Relaxed crystal structures

YbGa2Al2 (I4/mmm), relaxed in r2SCAN:
{"group": "I4/mmm", "cell": {"a": 4.174, "c": 10.921}, "sites": [["Yb", "2a", 0, 0, 0], ["Ga", "4e", 0, 0, 0.3886], ["Al", "4d", 0, 0.5, 0.25]]}

BaGa4 (I4/mmm), relaxed in r2SCAN:
{"group": "I4/mmm", "cell": {"a": 4.574, "c": 10.683}, "sites": [["Ba", "2a", 0, 0, 0], ["Ga", "4e", 0, 0, 0.3781], ["Ga", "4d", 0, 0.5, 0.25]]}

NaGa2Al2 (I4/mmm), relaxed in r2SCAN:
{"group": "I4/mmm", "cell": {"a": 4.152, "c": 11.279}, "sites": [["Na", "2a", 0, 0, 0], ["Ga", "4e", 0, 0, 0.3906], ["Al", "4d", 0, 0.5, 0.25]]}

KGa2Al2 (I4/mmm), relaxed in r2SCAN:
{"group": "I4/mmm", "cell": {"a": 4.312, "c": 11.424}, "sites": [["K", "2a", 0, 0, 0], ["Ga", "4e", 0, 0, 0.3865], ["Al", "4d", 0, 0.5, 0.25]]}

YbZn2Ga2 (I4/mmm), relaxed in r2SCAN:
{"group": "I4/mmm", "cell": {"a": 4.123, "c": 10.699}, "sites": [["Yb", "2a", 0, 0, 0], ["Ga", "4e", 0, 0, 0.3862], ["Zn", "4d", 0, 0.5, 0.25]]}

NaZn2Ga2 (I4/mmm), relaxed in r2SCAN:
{"group": "I4/mmm", "cell": {"a": 4.126, "c": 11.039}, "sites": [["Na", "2a", 0, 0, 0], ["Ga", "4e", 0, 0, 0.3877], ["Zn", "4d", 0, 0.5, 0.25]]}

LaMg2Ga2 (I4/mmm), relaxed in r2SCAN:
{"group": "I4/mmm", "cell": {"a": 4.432, "c": 11.658}, "sites": [["La", "2a", 0, 0, 0], ["Ga", "4e", 0, 0, 0.394], ["Mg", "4d", 0, 0.5, 0.25]]}

NaGa2Al2 (P4/nmm), relaxed in r2SCAN:
{"group": "P4/nmm", "origin": 2, "cell": {"a": 4.178, "c": 11.34}, "sites": [["Na", "2c", 0.25, 0.25, 0.2526], ["Ga", "2a", 0.75, 0.25, 0], ["Al", "2c", 0.25, 0.25, 0.8607], ["Al", "2b", 0.75, 0.25, 0.5], ["Ga", "2c", 0.25, 0.25, 0.6393]]}

NaGa2Al2 (P-3m1), relaxed in r2SCAN:
{"group": "P-3m1", "cell": {"a": 4.315, "c": 7.018}, "sites": [["Na", "1a", 0, 0, 0], ["Ga", "2d", "1/3", "2/3", 0.2747], ["Al", "2d", "1/3", "2/3", 0.6479]]}
